Relaxed structures from a DFT study of F on O's site in amorphous In-Zn oxide (In:Zn = 1:1)

They can include metastable forms and reference structures, such as a clean host or a free molecule. Learned potentials proposed many of the starting structures, and made any amorphous part.

A periodic cell (FIn36O89Zn36, charge +1), relaxed in r2SCAN:
162
Lattice="12.6765 0 0 0 12.6765 0 0 0 12.6765" pbc="T T T"
O 12.658 1.514 0.007
In 7.78 3.216 0.093
Zn 12.555 10.924 0.077
O 11.539 9.173 0.199
O 11.657 4.952 0.255
Zn 1.804 1.78 0.513
Zn 7.052 10.304 0.813
In 0.995 5.262 0.864
O 0.906 7.431 0.869
O 5.663 6.651 0.967
In 4.349 4.99 1.086
Zn 7.617 6.394 1.425
O 3.499 9.802 1.406
O 9.734 0.255 1.586
Zn 11.716 0.917 1.617
O 8.36 4.635 1.611
Zn 2.461 8.188 1.688
O 8.908 9.679 1.717
O 4.878 1.191 1.798
Zn 10.32 4.7 1.836
Zn 12.088 8.187 1.831
O 12.323 11.677 1.841
In 3.976 11.886 1.795
O 2.308 0.448 1.868
O 7.544 2.143 1.918
O 11.01 2.824 1.853
O 1.741 3.302 1.851
F 10.422 6.845 2.129
O 6.123 11.292 2.137
Zn 6.691 0.513 2.312
O 3.384 6.527 2.477
In 10.382 11.098 2.452
Zn 9.411 1.937 2.612
Zn 3.411 2.381 2.636
Zn 5.223 7.486 2.618
O 4.841 3.907 2.804
O 0.371 5.592 2.825
Zn 1.05 12.462 3.067
Zn 7.067 3.592 3.178
O 7.477 7.134 3.242
In 0.083 3.421 3.277
O 11.252 9.211 3.261
In 9.18 8.409 3.382
O 1.673 8.567 3.5
O 12.495 1.348 3.62
O 10.894 4.419 3.931
O 5.006 8.813 3.898
Zn 3.195 9.689 3.894
Zn 11.52 6.232 4.039
In 1.935 6.38 4.089
In 6.278 10.567 4.123
O 3.93 11.552 4.085
O 6.717 0.078 4.309
O 8.615 2.595 4.287
Zn 0.196 9.593 4.341
O 10.294 11.974 4.359
O 3.34 1.943 4.511
Zn 4.672 4.861 4.462
O 8.215 9.82 4.665
O 0.84 11.431 4.671
O 6.566 4.609 4.801
O 9.884 7.085 4.915
In 4.873 0.747 4.97
O 1.235 4.189 4.965
In 7.926 6.187 5.115
O 0.218 6.831 5.294
In 11.892 0.337 5.365
O 3.743 6.236 5.413
In 8.057 1.115 5.637
In 10.069 3.551 5.602
In 4.728 8.198 5.963
O 2.926 9.389 5.958
In 9.54 10.909 5.959
In 2.127 2.727 6.071
O 5.894 10.075 6.131
In 2.477 11.537 6.066
O 12.482 9.212 6.213
O 1.123 0.904 6.279
O 10.18 1.57 6.269
O 6.745 7.401 6.342
Zn 11.079 7.879 6.269
O 6.286 2.032 6.421
Zn 0.334 5.242 6.447
O 8.67 4.788 6.586
Zn 1.486 8.239 6.731
Zn 7.65 9.084 6.746
Zn 6.812 3.953 6.757
O 3.872 3.521 6.874
O 4.346 12.595 6.854
O 8.08 12.149 6.961
O 11.446 4.287 7.061
O 9.583 9.16 7.125
O 11.058 11.936 7.084
O 1.694 6.164 7.51
Zn 12.233 10.506 7.545
In 3.7 5.471 7.66
In 6.051 11.389 7.685
O 1.33 11.389 7.825
In 4.778 1.936 7.942
Zn 9.953 5.508 7.997
O 11.416 6.993 8.027
O 4.461 7.512 7.983
O 5.903 5.016 8.12
In 9.843 0.654 8.24
O 1.293 3.005 8.161
In 1.045 0.77 8.379
In 6.524 7.111 8.485
O 6.744 9.476 8.639
O 8.446 2.149 8.718
O 1.67 8.614 8.716
O 8.614 6.818 8.812
In 12.071 3.438 8.914
Zn 0.541 6.997 8.878
O 3.071 1.339 9.003
In 10.195 8.328 9.099
O 11.727 1.328 9.164
Zn 3.565 8.609 9.279
O 11.777 9.936 9.373
O 6.044 12.214 9.563
O 10.512 4.6 9.738
O 5.548 2.395 9.809
O 3.558 4.891 9.79
In 1.245 10.393 9.77
Zn 7.172 1.165 9.868
O 3.457 10.538 9.949
O 9.029 12.368 9.936
Zn 9.219 3.177 10.112
In 2.349 3.213 10.19
Zn 10.428 11.027 10.235
In 5.728 4.435 10.28
O 1.236 12.494 10.328
O 9.119 9.517 10.412
In 7.229 10.574 10.441
O 6.312 6.503 10.495
In 3.406 12.626 10.487
O 0.378 3.644 10.774
O 0.702 6.668 10.766
In 8.506 6.292 10.881
Zn 12.279 0.668 11.009
O 7.86 4.325 10.965
Zn 2.693 6.315 10.997
O 10.422 7.208 11.019
Zn 11.656 5.662 11.09
O 3.76 7.92 11.164
O 3.101 1.91 11.718
Zn 0.356 8.248 11.838
O 1.348 9.965 11.841
O 11.149 11.954 11.764
O 7.157 1.3 11.896
O 9.722 2.372 11.879
Zn 5.745 7.651 11.928
O 5.946 9.586 11.976
In 3.76 9.916 11.992
In 9.19 0.279 12.151
O 8.213 11.122 12.239
O 4.295 12.093 12.289
In 5.112 1.623 12.397
Zn 11.518 3.066 12.424
O 5.569 3.747 12.447
In 9.556 8.914 12.403
O 2.734 5.072 12.475
O 8.069 7.468 12.572

A periodic cell (FIn36O89Zn36, charge +1), relaxed in HSE06:
162
Lattice="12.6765 0 0 0 12.6765 0 0 0 12.6765" pbc="T T T"
O 12.651 1.521 0.005
In 7.765 3.215 0.096
Zn 12.538 10.917 0.065
O 11.53 9.158 0.183
O 11.684 4.947 0.263
Zn 1.797 1.787 0.519
Zn 7.062 10.324 0.802
In 1.002 5.265 0.897
O 0.901 7.427 0.879
O 5.663 6.658 0.974
In 4.363 4.999 1.081
Zn 7.615 6.396 1.44
O 3.507 9.808 1.366
O 9.742 0.248 1.581
Zn 11.713 0.91 1.612
O 8.359 4.629 1.607
Zn 2.445 8.215 1.689
O 8.932 9.677 1.696
O 4.874 1.187 1.766
Zn 12.066 8.177 1.815
O 12.324 11.667 1.836
In 3.982 11.882 1.777
O 2.321 0.442 1.863
O 7.547 2.144 1.918
O 11.011 2.829 1.876
O 1.728 3.297 1.861
Zn 10.323 4.701 1.857
F 10.434 6.83 2.137
O 6.127 11.286 2.144
Zn 6.668 0.525 2.322
In 10.39 11.096 2.441
O 3.381 6.546 2.476
Zn 9.407 1.926 2.611
Zn 3.419 2.38 2.645
Zn 5.182 7.509 2.605
O 4.824 3.923 2.789
O 0.391 5.59 2.852
Zn 1.05 12.467 3.06
Zn 7.107 3.605 3.181
O 11.251 9.21 3.248
In 0.087 3.415 3.292
O 7.521 7.14 3.252
In 9.19 8.426 3.387
O 1.687 8.586 3.506
O 12.493 1.344 3.626
O 5.016 8.817 3.912
Zn 3.205 9.702 3.928
O 10.914 4.417 3.96
Zn 11.544 6.227 4.087
In 1.953 6.407 4.08
In 6.282 10.571 4.123
O 3.944 11.556 4.065
O 6.703 0.088 4.318
O 8.619 2.593 4.297
Zn 0.19 9.607 4.331
O 10.33 11.942 4.351
O 3.37 1.95 4.523
Zn 4.685 4.868 4.453
O 8.22 9.838 4.651
O 0.868 11.43 4.67
O 6.579 4.631 4.792
O 9.896 7.101 4.919
In 4.854 0.711 4.978
O 1.225 4.146 4.977
In 7.938 6.204 5.121
O 0.278 6.833 5.315
In 11.897 0.329 5.358
O 3.743 6.241 5.405
In 8.031 1.137 5.648
In 10.075 3.549 5.615
In 9.528 10.931 5.949
In 4.735 8.198 5.968
O 2.937 9.396 5.974
In 2.134 2.704 6.07
O 5.9 10.08 6.128
In 2.458 11.526 6.095
O 12.464 9.223 6.199
O 1.13 0.886 6.279
O 10.171 1.569 6.257
O 6.751 7.403 6.347
Zn 11.049 7.912 6.291
O 6.275 2.039 6.436
Zn 0.365 5.221 6.447
O 8.679 4.797 6.573
Zn 1.465 8.238 6.707
Zn 6.809 3.966 6.751
Zn 7.649 9.086 6.759
O 3.85 3.509 6.907
O 8.072 12.158 6.932
O 4.338 12.579 6.854
O 11.452 4.289 7.069
O 9.576 9.195 7.134
O 11.05 11.948 7.068
O 1.702 6.126 7.549
Zn 12.206 10.505 7.546
In 3.7 5.463 7.672
In 6.066 11.383 7.676
O 1.306 11.39 7.834
In 4.764 1.924 7.943
Zn 9.963 5.507 8.006
O 11.397 7.015 8.035
O 4.462 7.507 7.974
O 1.29 2.971 8.146
O 5.893 5.022 8.117
In 9.856 0.668 8.232
In 1.036 0.767 8.373
In 6.516 7.104 8.483
O 6.747 9.465 8.639
O 8.47 2.151 8.725
O 1.657 8.623 8.692
O 8.604 6.822 8.816
In 12.086 3.437 8.908
Zn 0.535 7.004 8.873
O 3.068 1.315 9.012
O 11.731 1.338 9.149
In 10.175 8.331 9.112
Zn 3.544 8.607 9.266
O 11.763 9.93 9.371
O 6.101 12.191 9.537
O 10.531 4.586 9.738
O 5.555 2.398 9.781
O 3.563 4.868 9.802
In 1.23 10.385 9.761
Zn 7.181 1.161 9.859
O 9.069 12.387 9.923
O 3.434 10.55 9.953
Zn 9.224 3.179 10.13
In 2.355 3.192 10.157
In 5.731 4.424 10.272
Zn 10.422 11.023 10.25
O 1.205 12.489 10.317
O 9.115 9.513 10.44
In 7.225 10.562 10.437
O 6.308 6.489 10.485
In 3.332 12.627 10.524
O 0.409 3.633 10.742
O 0.697 6.669 10.76
In 8.488 6.285 10.872
Zn 12.262 0.682 11.004
O 7.857 4.327 10.975
Zn 2.687 6.297 11.004
O 10.399 7.188 11.013
Zn 11.659 5.657 11.097
O 3.754 7.92 11.147
O 3.1 1.912 11.711
Zn 0.373 8.243 11.844
O 1.333 9.966 11.819
O 11.143 11.965 11.769
O 7.144 1.321 11.889
O 9.709 2.369 11.9
Zn 5.738 7.64 11.919
O 5.953 9.577 11.964
In 3.781 9.914 11.967
In 9.187 0.285 12.144
O 8.175 11.17 12.214
O 4.285 12.092 12.273
In 5.108 1.628 12.381
O 5.561 3.749 12.435
In 9.563 8.865 12.402
Zn 11.499 3.064 12.466
O 2.735 5.105 12.517
O 8.074 7.444 12.568
